Relaxed structures from a DFT study of interstitial C near the interface of SiO2 on the polar faces of 4H-SiC

They can include metastable forms and reference structures, such as a clean host or a free molecule. Learned potentials proposed many of the starting structures, and made any amorphous part.

A periodic cell (C92H8O63Si120), relaxed in r2SCAN:
283
Lattice="11.0972 0 0 -0.4268 11.089 0 -0.8096 0.6209 25.9901" pbc="T T T"
C 4.066 4.613 0.517
C 9.302 6.037 0.554
C 6.203 6.872 0.569
C 3.198 7.622 0.632
C 8.352 9.082 0.624
C 8.006 1.058 0.737
C 4.964 1.646 0.67
C 10.904 0.187 0.779
C 1.923 2.4 0.779
C 7.077 3.907 0.759
C 1.003 5.311 0.777
C 0.222 8.32 0.793
C 5.344 9.83 0.761
C 2.352 10.57 0.77
C 10.045 3.082 0.858
Si 5.767 5.137 1.243
Si 2.778 5.85 1.181
Si 7.953 7.306 1.15
Si 7.078 10.337 1.247
Si 6.636 2.192 1.346
Si 3.655 2.899 1.264
Si 4.924 8.09 1.283
Si 1.507 0.687 1.404
Si 0.643 3.592 1.422
Si 8.788 4.371 1.359
Si -0.203 6.603 1.403
Si 1.934 8.829 1.351
Si 10.039 9.554 1.351
Si 4.072 11.049 1.366
Si 9.667 1.398 1.523
C 2.775 5.848 3.127
C 7.92 7.324 3.107
C 6.628 2.165 3.228
C 3.649 2.904 3.179
C 8.763 4.387 3.237
C 5.756 5.129 3.156
C 4.915 8.074 3.175
C 1.934 8.813 3.231
C 10.032 9.547 3.236
C 7.07 10.322 3.165
C 4.068 11.041 3.24
C 1.505 0.682 3.276
C 9.63 1.405 3.348
C 0.651 3.618 3.288
C -0.21 6.59 3.259
Si 6.205 0.437 3.849
Si 5.342 3.403 3.831
Si 2.37 4.134 3.835
Si 7.467 5.621 3.808
Si 4.476 6.35 3.802
Si 1.515 7.08 3.837
Si 9.599 7.821 3.845
Si 6.634 8.569 3.775
Si 3.219 1.185 3.869
Si 0.24 1.906 3.936
Si 8.327 2.658 3.88
Si 10.468 4.863 3.883
Si 3.643 9.309 3.851
Si 0.649 10.038 3.879
Si 8.755 10.765 3.891
C 6.194 0.425 5.743
C 5.336 3.393 5.733
C 2.365 4.133 5.741
C 7.461 5.614 5.713
C 4.473 6.351 5.71
C 1.508 7.079 5.735
C 9.598 7.819 5.739
C 6.617 8.568 5.694
C 3.632 9.307 5.747
C 3.209 1.178 5.766
C 0.222 1.904 5.804
C 8.318 2.648 5.761
C 10.461 4.861 5.761
C 0.642 10.037 5.771
C 8.744 10.764 5.77
Si 5.751 5.124 6.347
Si 7.883 7.338 6.344
Si 1.502 0.675 6.407
Si 9.596 1.406 6.383
Si 6.607 2.148 6.37
Si 3.636 2.901 6.388
Si 0.657 3.639 6.382
Si 8.743 4.378 6.361
Si 2.781 5.854 6.376
Si -0.204 6.591 6.359
Si 4.91 8.072 6.353
Si 1.928 8.803 6.381
Si 10.027 9.538 6.389
Si 7.036 10.28 6.38
Si 4.061 11.03 6.386
C 8.739 4.368 8.24
C 5.74 5.12 8.234
C -0.204 6.592 8.238
C 7.874 7.34 8.225
C 1.491 0.676 8.294
C 9.586 1.399 8.255
C 6.593 2.133 8.255
C 3.627 2.893 8.286
C 0.654 3.637 8.259
C 2.772 5.851 8.275
C 4.902 8.07 8.254
C 1.92 8.803 8.273
C 10.022 9.541 8.275
C 7.025 10.283 8.276
C 4.048 11.025 8.284
Si 10.046 3.115 8.85
Si 7.002 3.865 8.836
Si 9.171 6.122 8.824
Si 7.882 0.922 8.913
Si 4.894 1.657 8.94
Si 1.92 2.409 8.926
Si 4.045 4.617 8.916
Si 1.062 5.356 8.908
Si 6.176 6.838 8.884
Si 3.202 7.573 8.913
Si 0.208 8.309 8.899
Si 8.306 9.052 8.9
Si 5.32 9.788 8.92
Si 2.343 10.528 8.916
Si -0.655 11.273 8.908
C 10.05 3.1 10.712
C 6.985 3.852 10.689
C 9.163 6.124 10.674
C 7.878 0.925 10.826
C 1.909 2.414 10.832
C 4.04 4.613 10.826
C 1.053 5.348 10.819
C 6.168 6.833 10.785
C 3.196 7.572 10.821
C 0.195 8.3 10.791
C 8.296 9.049 10.797
C 5.311 9.787 10.828
C 2.329 10.528 10.805
C -0.667 11.278 10.8
C 4.881 1.653 10.871
Si 8.732 4.359 11.109
Si 1.472 0.679 11.415
Si 5.772 5.096 11.397
Si -0.257 6.566 11.401
Si 7.882 7.303 11.393
Si 1.898 8.803 11.423
Si 10.013 9.546 11.401
Si 7.019 10.283 11.449
Si 9.585 1.428 11.457
Si 6.606 2.167 11.458
Si 3.601 2.904 11.507
Si 0.603 3.626 11.459
Si 2.764 5.847 11.459
Si 4.902 8.062 11.47
Si 4.02 11 11.486
C 8.731 4.34 12.834
C 1.467 0.678 13.273
C 5.808 5.081 13.282
C -0.292 6.535 13.304
C 7.894 7.272 13.291
C 1.871 8.796 13.298
C 10.008 9.559 13.272
C 7.011 10.281 13.342
C 9.575 1.451 13.438
C 6.612 2.176 13.395
C 0.555 3.624 13.412
C 2.774 5.858 13.366
C 4.911 8.053 13.416
C 4.007 10.979 13.409
C 3.573 2.919 13.474
Si 7.629 5.439 13.811
Si 8.348 2.88 13.893
Si 10.189 4.794 13.861
Si 4.542 6.297 13.937
Si 1.413 7.073 13.903
Si 9.589 7.816 13.858
Si 0.608 10.044 13.892
Si 8.72 10.775 13.947
Si 6.152 0.428 13.98
Si 3.15 1.145 13.98
Si 0.214 1.873 14.002
Si 5.338 3.412 13.976
Si 6.653 8.525 13.974
Si 3.546 9.212 14.047
Si 2.232 4.195 14.052
C 8.714 4.408 15.161
H 1.251 7.149 15.35
O 9.528 7.944 15.49
O 0.651 10.206 15.539
O 5.998 0.434 15.594
O 2.928 1.02 15.613
O 5.49 3.62 15.61
O 4.757 6.154 15.569
O 6.974 8.557 15.608
O 8.722 10.51 15.58
O 0.402 1.655 15.665
O 1.949 4.478 15.666
O 3.308 8.926 15.665
Si 1.498 0.538 16.237
H 8.695 4.449 16.247
Si 8.471 8.997 16.15
Si 5.14 4.901 16.54
H 10.321 1.712 17.115
Si 2.347 5.113 17.114
O 2.405 6.729 17.11
Si 3.031 8.231 17.125
Si 6.134 0.744 17.162
O 7.355 1.786 17.325
O 3.826 4.537 17.412
O 6.213 5.277 17.68
O 8.726 8.922 17.719
O 4.792 1.444 17.77
O 4.476 8.177 17.832
O 1.15 11.483 17.842
O 6.005 10.401 17.875
O 9.918 1.47 17.959
O 2.014 9.084 18.055
O 1.435 4.568 18.338
Si 8.519 2.119 18.395
O 8.66 3.736 18.536
O 8.882 6.427 18.699
Si 5.528 9.063 18.665
Si 8.341 7.94 18.945
Si 1.405 10.292 18.947
O 6.731 8.058 19.044
Si 4.469 2.214 19.169
O 2.912 2.622 19.342
Si 5.807 5.032 19.273
O 5.414 3.474 19.422
Si 8.622 5.036 19.505
Si 1.768 3.704 19.687
H 4.751 5.925 19.739
O 0.021 9.956 19.701
O 8.055 1.41 19.777
O 4.828 9.565 20.022
O 0.415 2.959 20.191
O 7.151 5.204 20.152
O 2.445 10.644 20.155
O 4.888 1.162 20.315
O 9.024 8.495 20.282
O 9.692 4.802 20.689
Si 3.982 10.759 20.679
Si 10.023 9.622 20.847
O 2.235 4.685 20.925
Si 8.563 1.081 21.269
Si -0.636 3.516 21.314
O 9.152 10.914 21.272
O 9.409 2.382 21.759
O 0.731 6.601 21.941
O 7.247 0.819 22.198
O -0.368 8.993 22.166
Si 1.44 5.179 22.264
O 4.361 10.675 22.255
O 6.554 7.447 22.355
O 0.267 4.078 22.548
Si -0.028 7.623 22.939
Si 5.552 11.405 23.081
C 6.6 7.817 23.489
O 2.345 5.395 23.592
O 9.722 6.963 23.581
O 5.311 1.454 23.994
O 7.711 8.458 23.979
O 4.059 3.615 24.181
O 1.014 7.904 24.151
O 3.787 8.08 24.174
O 6.087 10.345 24.196
O 8.577 4.69 24.346
O 4.925 5.855 24.286
O 2.322 10.072 24.332
O 8.657 10.889 24.271
O 0.018 11.377 24.341
O 2.686 1.531 24.37
O 9.923 2.359 24.394
Si 3.552 5.057 24.616
Si 5.167 7.394 24.68
Si 4.114 2.157 24.79
Si 2.357 8.525 24.776
Si 7.522 9.879 24.774
Si 10.143 0.835 24.914
Si 9.35 6.062 24.878
Si 1.513 11.315 24.92
Si 8.797 3.268 25.128
O 7.542 2.152 25.338
O -0.199 5.7 25.377
H 1.025 3.039 25.675
H 6.288 4.507 25.654
H -0.598 8.909 25.687
H 4.493 10.466 25.659

A periodic cell (C92H8O63Si120), relaxed in r2SCAN:
283
Lattice="11.0972 0 0 -0.4268 11.089 0 -0.8096 0.6209 25.9901" pbc="T T T"
C 4.089 4.628 0.515
C 4.96 1.637 0.649
C 9.296 6.004 0.592
C 3.21 7.626 0.644
C 7.985 1.034 0.75
C 6.202 6.848 0.694
C 8.319 9.023 0.677
C 10.873 0.125 0.754
C 1.915 2.382 0.764
C 10.048 3.036 0.829
C 7.071 3.89 0.781
C 1.011 5.296 0.772
C 0.217 8.29 0.807
C 5.334 9.811 0.781
C 2.339 10.561 0.753
Si 3.653 2.895 1.242
Si 2.786 5.851 1.176
Si 7.948 7.27 1.238
Si 5.769 5.121 1.295
Si 4.921 8.078 1.335
Si 1.928 8.82 1.348
Si 7.065 10.311 1.267
Si 1.483 0.663 1.378
Si 6.625 2.174 1.355
Si 0.64 3.571 1.407
Si 8.79 4.331 1.365
Si -0.199 6.576 1.419
Si 10.017 9.508 1.364
Si 4.061 11.04 1.356
Si 9.659 1.357 1.509
C 2.777 5.837 3.128
C 6.62 2.147 3.238
C 3.646 2.893 3.168
C 8.766 4.358 3.244
C 5.755 5.106 3.193
C 7.926 7.297 3.165
C 4.911 8.064 3.214
C 1.933 8.802 3.233
C 10.027 9.522 3.249
C 7.064 10.302 3.184
C 4.061 11.03 3.236
C 1.493 0.665 3.259
C 9.627 1.381 3.34
C 0.648 3.601 3.279
C -0.207 6.571 3.273
Si 5.336 3.382 3.844
Si 2.368 4.121 3.828
Si 7.471 5.592 3.836
Si 4.475 6.335 3.822
Si 1.518 7.067 3.842
Si 6.634 8.552 3.805
Si 6.198 0.42 3.857
Si 3.21 1.173 3.857
Si 0.235 1.889 3.928
Si 8.325 2.633 3.883
Si 10.47 4.842 3.888
Si 9.605 7.8 3.872
Si 3.637 9.3 3.862
Si 0.644 10.023 3.878
Si 8.752 10.745 3.898
C 5.335 3.376 5.745
C 2.366 4.121 5.739
C 7.465 5.594 5.734
C 4.475 6.338 5.726
C 1.512 7.068 5.741
C 6.62 8.554 5.716
C 6.193 0.41 5.751
C 3.206 1.167 5.76
C 0.223 1.891 5.8
C 8.32 2.631 5.766
C 10.465 4.846 5.768
C 9.604 7.804 5.76
C 3.632 9.298 5.757
C 0.643 10.025 5.774
C 8.746 10.75 5.779
Si 1.503 0.663 6.407
Si 9.599 1.392 6.387
Si 6.608 2.133 6.376
Si 3.635 2.888 6.389
Si 0.66 3.625 6.384
Si 8.748 4.359 6.37
Si 5.753 5.108 6.358
Si 2.783 5.84 6.382
Si -0.198 6.576 6.369
Si 7.888 7.322 6.359
Si 4.911 8.061 6.364
Si 1.929 8.793 6.387
Si 10.031 9.527 6.398
Si 7.038 10.268 6.389
Si 4.059 11.02 6.39
C 8.748 4.356 8.249
C 5.745 5.109 8.243
C -0.196 6.58 8.247
C 7.88 7.33 8.237
C 1.496 0.667 8.296
C 9.593 1.389 8.261
C 6.599 2.123 8.261
C 3.631 2.883 8.289
C 0.661 3.626 8.263
C 2.776 5.84 8.281
C 4.906 8.062 8.263
C 1.925 8.794 8.28
C 10.028 9.532 8.284
C 7.031 10.274 8.284
C 4.052 11.018 8.288
Si 7.01 3.856 8.84
Si 9.179 6.112 8.831
Si 7.89 0.913 8.918
Si 4.899 1.649 8.942
Si 1.926 2.399 8.93
Si 10.054 3.105 8.855
Si 4.051 4.606 8.92
Si 1.069 5.345 8.914
Si 6.182 6.829 8.891
Si 3.207 7.564 8.918
Si 0.214 8.299 8.906
Si 8.312 9.043 8.907
Si 5.326 9.781 8.925
Si 2.348 10.52 8.92
Si -0.648 11.264 8.913
C 10.062 3.094 10.719
C 6.997 3.847 10.692
C 9.174 6.118 10.682
C 7.889 0.919 10.831
C 1.918 2.407 10.837
C 4.049 4.607 10.83
C 1.062 5.341 10.826
C 6.178 6.829 10.791
C 3.205 7.566 10.827
C 0.205 8.294 10.798
C 8.306 9.044 10.806
C 5.321 9.783 10.832
C 2.338 10.522 10.81
C -0.657 11.272 10.806
C 4.891 1.648 10.873
Si 8.743 4.353 11.113
Si 1.483 0.673 11.421
Si 5.782 5.091 11.397
Si -0.247 6.56 11.408
Si 7.892 7.298 11.399
Si 1.908 8.798 11.429
Si 10.024 9.541 11.408
Si 9.597 1.423 11.461
Si 6.617 2.162 11.456
Si 3.61 2.898 11.508
Si 0.614 3.62 11.466
Si 2.775 5.842 11.462
Si 4.913 8.059 11.472
Si 7.029 10.278 11.454
Si 4.031 10.997 11.487
C 8.746 4.338 12.838
C 1.481 0.675 13.28
C 5.822 5.079 13.279
C -0.278 6.532 13.312
C 7.907 7.27 13.298
C 1.885 8.795 13.306
C 10.021 9.557 13.279
C 7.023 10.281 13.349
C 9.589 1.45 13.443
C 6.627 2.176 13.387
C 0.571 3.623 13.422
C 2.789 5.856 13.369
C 4.926 8.054 13.418
C 4.021 10.979 13.41
C 3.587 2.916 13.474
Si 7.642 5.436 13.813
Si 8.361 2.878 13.895
Si 10.202 4.791 13.867
Si 4.558 6.297 13.931
Si 1.428 7.071 13.91
Si 9.602 7.813 13.864
Si 0.622 10.043 13.901
Si 8.734 10.776 13.949
Si 6.166 0.434 13.976
Si 3.164 1.143 13.984
Si 0.229 1.872 14.008
Si 5.352 3.408 13.967
Si 6.668 8.525 13.982
Si 3.562 9.216 14.045
Si 2.251 4.194 14.057
C 8.725 4.404 15.165
H 1.269 7.147 15.357
O 9.545 7.946 15.496
O 0.669 10.207 15.549
O 6.009 0.484 15.589
O 2.948 1.022 15.619
O 5.506 3.612 15.601
O 4.789 6.16 15.561
O 6.996 8.56 15.617
O 8.739 10.518 15.583
O 0.422 1.657 15.672
O 1.989 4.484 15.674
O 3.333 8.951 15.666
Si 1.518 0.54 16.245
Si 8.494 9.006 16.154
H 8.703 4.446 16.251
Si 5.182 4.905 16.519
H 10.353 1.746 17.099
Si 2.399 5.136 17.111
O 2.463 6.751 17.104
Si 3.075 8.256 17.126
Si 6.183 0.774 17.154
O 7.385 1.84 17.32
O 3.878 4.556 17.412
O 6.288 5.277 17.631
O 8.774 8.944 17.721
O 4.834 1.414 17.817
O 4.53 8.213 17.818
O 6.117 10.418 17.811
O 9.951 1.51 17.947
O 1.179 11.49 17.852
O 2.061 9.097 18.071
O 1.484 4.619 18.343
Si 8.555 2.153 18.393
O 8.704 3.766 18.572
Si 5.597 9.111 18.617
O 8.944 6.464 18.725
Si 8.389 7.974 18.955
O 6.775 8.088 19.044
Si 1.449 10.306 18.96
Si 4.52 2.244 19.187
Si 5.876 5.032 19.218
O 2.979 2.705 19.359
O 5.524 3.469 19.381
Si 8.677 5.074 19.531
H 4.773 5.885 19.624
Si 1.82 3.774 19.7
O 0.07 9.965 19.726
O 8.093 1.413 19.761
O 4.9 9.68 19.943
O 7.186 5.262 20.141
O 0.471 3.015 20.193
O 2.494 10.674 20.16
O 9.04 8.544 20.305
O 4.896 1.237 20.386
O 9.739 4.848 20.724
Si 4.031 10.808 20.678
O 2.253 4.775 20.936
Si 10.064 9.654 20.871
Si 8.609 1.121 21.259
Si -0.575 3.555 21.326
O 9.205 10.957 21.292
C 4.002 7.508 21.533
O 9.452 2.428 21.72
O 5.096 7.315 21.714
O 0.638 6.588 22.034
O 7.3 0.88 22.197
O -0.347 9.023 22.197
O 4.462 10.646 22.233
Si 1.473 5.227 22.303
O 0.342 4.07 22.578
Si -0.031 7.676 23.021
Si 5.586 11.481 23.067
O 2.457 5.496 23.57
O 9.659 7.146 23.719
O 5.237 1.542 23.863
O 4.121 3.703 24.212
O 1.109 7.941 24.15
O 9.758 2.146 24.329
O 8.637 4.658 24.33
O 5.05 6 24.302
O 3.965 8.227 24.304
O 6.774 8.176 24.332
O 2.37 10.124 24.326
O 8.692 10.472 24.311
O 6.126 10.558 24.268
O -0.005 11.32 24.324
O 2.639 1.596 24.371
Si 3.662 5.169 24.618
Si 4.092 2.21 24.758
Si 5.342 7.509 24.827
Si 2.451 8.579 24.793
Si 7.348 9.677 24.819
Si 10.053 0.628 24.875
Si 9.327 6.066 24.91
Si 1.498 11.339 24.9
Si 8.774 3.199 25.098
O 7.461 2.15 25.346
O -0.202 5.714 25.364
H 1.014 3.024 25.66
H 6.274 4.499 25.676
H -0.613 8.88 25.702
H 4.489 10.439 25.679

A periodic cell (C92H8O63Si120, charge +2), relaxed in r2SCAN:
283
Lattice="11.0972 0 0 -0.4268 11.089 0 -0.8096 0.6209 25.9901" pbc="T T T"
C 4.066 4.613 0.495
C 3.182 7.618 0.613
C 7.989 1.041 0.714
C 4.946 1.633 0.661
C 0.966 5.313 0.716
C 6.176 6.865 0.662
C 8.311 9.039 0.668
C 10.882 0.144 0.764
C 1.901 2.391 0.756
C 10.02 3.075 0.791
C 7.05 3.888 0.756
C 9.182 6.092 0.785
C 0.202 8.302 0.781
C 5.322 9.82 0.764
C 2.339 10.563 0.755
Si 3.636 2.891 1.242
Si 2.758 5.846 1.152
Si 6.613 2.173 1.336
Si 5.745 5.111 1.272
Si 7.866 7.333 1.341
Si 4.883 8.092 1.311
Si 1.914 8.822 1.334
Si 7.044 10.332 1.254
Si 1.488 0.673 1.384
Si 0.616 3.588 1.378
Si 8.745 4.33 1.38
Si -0.216 6.601 1.42
Si 10.021 9.525 1.363
Si 4.049 11.043 1.364
Si 9.651 1.383 1.492
C 2.757 5.843 3.11
C 6.612 2.154 3.222
C 3.632 2.899 3.164
C 8.744 4.37 3.249
C 5.739 5.117 3.172
C 7.881 7.333 3.215
C 4.889 8.073 3.197
C 1.916 8.807 3.221
C 10.014 9.532 3.243
C 7.05 10.314 3.171
C 4.049 11.036 3.238
C 1.486 0.675 3.26
C 9.615 1.398 3.325
C 0.63 3.616 3.255
C -0.22 6.581 3.271
Si 5.321 3.389 3.832
Si 2.35 4.129 3.817
Si 7.445 5.604 3.842
Si 4.454 6.343 3.807
Si 1.504 7.075 3.838
Si 6.597 8.579 3.826
Si 6.183 0.434 3.852
Si 3.199 1.181 3.858
Si 0.223 1.903 3.917
Si 8.311 2.642 3.882
Si 10.454 4.852 3.882
Si 9.59 7.816 3.876
Si 3.616 9.308 3.857
Si 0.633 10.032 3.874
Si 8.739 10.761 3.887
C 6.181 0.42 5.744
C 5.323 3.385 5.732
C 2.352 4.128 5.729
C 7.449 5.603 5.733
C 4.461 6.346 5.714
C 1.5 7.075 5.736
C 6.597 8.571 5.724
C 3.195 1.175 5.758
C 0.211 1.902 5.79
C 8.306 2.638 5.762
C 10.451 4.855 5.761
C 9.591 7.814 5.758
C 3.616 9.305 5.752
C 0.63 10.033 5.768
C 8.733 10.76 5.769
Si 1.492 0.671 6.401
Si 9.589 1.401 6.382
Si 6.597 2.141 6.372
Si 3.623 2.895 6.383
Si 0.648 3.633 6.379
Si 8.736 4.367 6.366
Si 5.738 5.115 6.354
Si 2.771 5.847 6.376
Si -0.208 6.583 6.365
Si 7.873 7.332 6.356
Si 4.893 8.068 6.365
Si 1.916 8.799 6.384
Si 10.02 9.536 6.394
Si 7.025 10.281 6.391
Si 4.048 11.027 6.387
C 8.734 4.364 8.245
C 5.73 5.117 8.238
C -0.208 6.588 8.242
C 7.866 7.339 8.233
C 1.484 0.676 8.29
C 9.581 1.397 8.256
C 6.585 2.131 8.255
C 3.619 2.891 8.283
C 0.648 3.635 8.258
C 2.764 5.848 8.275
C 4.891 8.068 8.261
C 1.912 8.802 8.275
C 10.015 9.541 8.278
C 7.019 10.285 8.283
C 4.041 11.025 8.283
Si 6.997 3.86 8.839
Si 9.169 6.119 8.829
Si 7.88 0.92 8.919
Si 4.888 1.654 8.943
Si 1.916 2.405 8.928
Si 10.044 3.111 8.855
Si 4.039 4.612 8.921
Si 1.059 5.352 8.914
Si 6.17 6.834 8.891
Si 3.195 7.569 8.919
Si 0.204 8.305 8.904
Si 8.303 9.049 8.906
Si 5.315 9.785 8.925
Si 2.338 10.525 8.918
Si -0.657 11.27 8.912
C 10.051 3.098 10.718
C 6.982 3.853 10.69
C 9.161 6.126 10.677
C 7.877 0.927 10.828
C 1.907 2.416 10.832
C 4.037 4.615 10.827
C 1.051 5.349 10.822
C 6.165 6.835 10.787
C 3.193 7.573 10.824
C 0.193 8.301 10.793
C 8.295 9.05 10.799
C 5.309 9.788 10.827
C 2.327 10.529 10.804
C -0.669 11.28 10.802
C 4.879 1.655 10.87
Si 8.724 4.366 11.114
Si 1.468 0.684 11.421
Si 5.767 5.101 11.404
Si -0.262 6.569 11.412
Si 7.877 7.307 11.403
Si 1.893 8.807 11.432
Si 10.008 9.551 11.411
Si 9.581 1.433 11.471
Si 6.602 2.171 11.466
Si 3.598 2.91 11.515
Si 0.6 3.631 11.471
Si 2.76 5.852 11.47
Si 4.898 8.067 11.478
Si 7.016 10.287 11.455
Si 4.018 11.004 11.492
C 8.741 4.335 12.838
C 1.474 0.68 13.273
C 5.816 5.08 13.281
C -0.288 6.536 13.31
C 7.9 7.27 13.294
C 1.875 8.798 13.301
C 10.014 9.56 13.276
C 7.018 10.28 13.339
C 9.58 1.452 13.441
C 6.617 2.177 13.396
C 0.562 3.628 13.415
C 2.78 5.861 13.371
C 4.917 8.055 13.415
C 4.014 10.98 13.407
C 3.58 2.924 13.471
Si 7.633 5.441 13.821
Si 8.349 2.883 13.906
Si 10.191 4.798 13.874
Si 4.549 6.301 13.946
Si 1.416 7.078 13.917
Si 9.591 7.82 13.871
Si 0.613 10.05 13.903
Si 6.16 0.428 13.985
Si 3.158 1.151 13.98
Si 0.22 1.879 14.012
Si 5.343 3.416 13.985
Si 6.657 8.529 13.984
Si 8.723 10.779 13.956
Si 2.238 4.2 14.064
Si 3.55 9.216 14.054
C 8.713 4.413 15.166
H 1.251 7.154 15.362
O 9.531 7.95 15.498
O 0.663 10.219 15.543
O 6.034 0.422 15.594
O 2.949 1.031 15.606
O 5.506 3.627 15.611
O 4.781 6.16 15.57
O 6.981 8.562 15.611
O 8.727 10.518 15.583
O 0.421 1.667 15.665
O 1.964 4.482 15.671
O 3.319 8.928 15.662
Si 1.521 0.552 16.238
Si 8.477 9.007 16.16
H 8.692 4.455 16.252
Si 5.164 4.909 16.547
H 10.38 1.749 17.147
Si 2.369 5.122 17.12
O 2.42 6.737 17.107
Si 3.059 8.233 17.128
Si 6.191 0.733 17.162
O 7.418 1.769 17.317
O 3.85 4.55 17.414
O 6.245 5.281 17.68
O 8.734 8.945 17.725
O 4.852 1.44 17.754
O 4.517 8.164 17.807
O 1.201 11.511 17.834
O 6.052 10.389 17.875
O 9.974 1.496 17.986
O 2.061 9.104 18.055
O 1.466 4.563 18.34
Si 8.563 2.133 18.399
O 8.684 3.753 18.523
O 8.914 6.454 18.699
Si 5.555 9.053 18.656
Si 1.443 10.318 18.933
Si 8.366 7.961 18.954
O 6.755 8.056 19.069
Si 4.518 2.205 19.15
O 2.951 2.575 19.279
Si 5.844 5.032 19.276
O 5.445 3.476 19.421
Si 8.66 5.055 19.491
O 0.024 10.006 19.625
Si 1.836 3.669 19.659
H 4.792 5.927 19.747
O 8.096 1.434 19.788
O 4.827 9.548 20
O 0.478 2.965 20.2
O 7.192 5.214 20.155
O 2.461 10.655 20.166
O 4.933 1.154 20.301
O 9.043 8.543 20.288
O 9.753 4.837 20.657
Si 4.008 10.757 20.661
Si 10.069 9.673 20.8
O 2.389 4.606 20.894
Si 8.625 1.128 21.276
Si -0.571 3.565 21.297
O 9.211 10.953 21.298
O 9.471 2.435 21.75
O 1.038 6.669 21.771
O -0.224 9.033 22.061
O 7.316 0.861 22.23
Si 1.598 5.198 22.181
O 4.427 10.666 22.23
O 0.346 4.19 22.505
Si 0.182 7.639 22.737
O 7.17 7.728 22.817
Si 5.59 11.43 23.056
O 9.93 6.831 23.189
O 2.468 5.416 23.538
C 6.885 8.095 23.904
O 5.299 1.429 23.99
O 1.111 7.908 24.049
O 8.762 4.515 24.117
O 4.161 3.634 24.198
O 3.895 8.129 24.223
O 6.118 10.368 24.188
O 5.03 5.906 24.294
O 2.397 10.098 24.332
O 8.727 10.614 24.29
O 0.04 11.28 24.326
O 2.666 1.567 24.362
O 9.896 2.181 24.351
Si 9.541 5.922 24.45
Si 3.638 5.08 24.595
Si 4.115 2.159 24.777
Si 5.222 7.415 24.802
Si 2.412 8.544 24.751
Si 7.472 9.768 24.818
Si 10.144 0.678 24.894
Si 1.534 11.316 24.901
Si 8.822 3.175 25.052
O 7.525 2.107 25.311
O -0.163 5.718 25.288
O 8.451 6.822 25.314
H 1.016 3.019 25.65
H 6.272 4.487 25.651
H -0.617 8.883 25.675
H 4.469 10.455 25.662
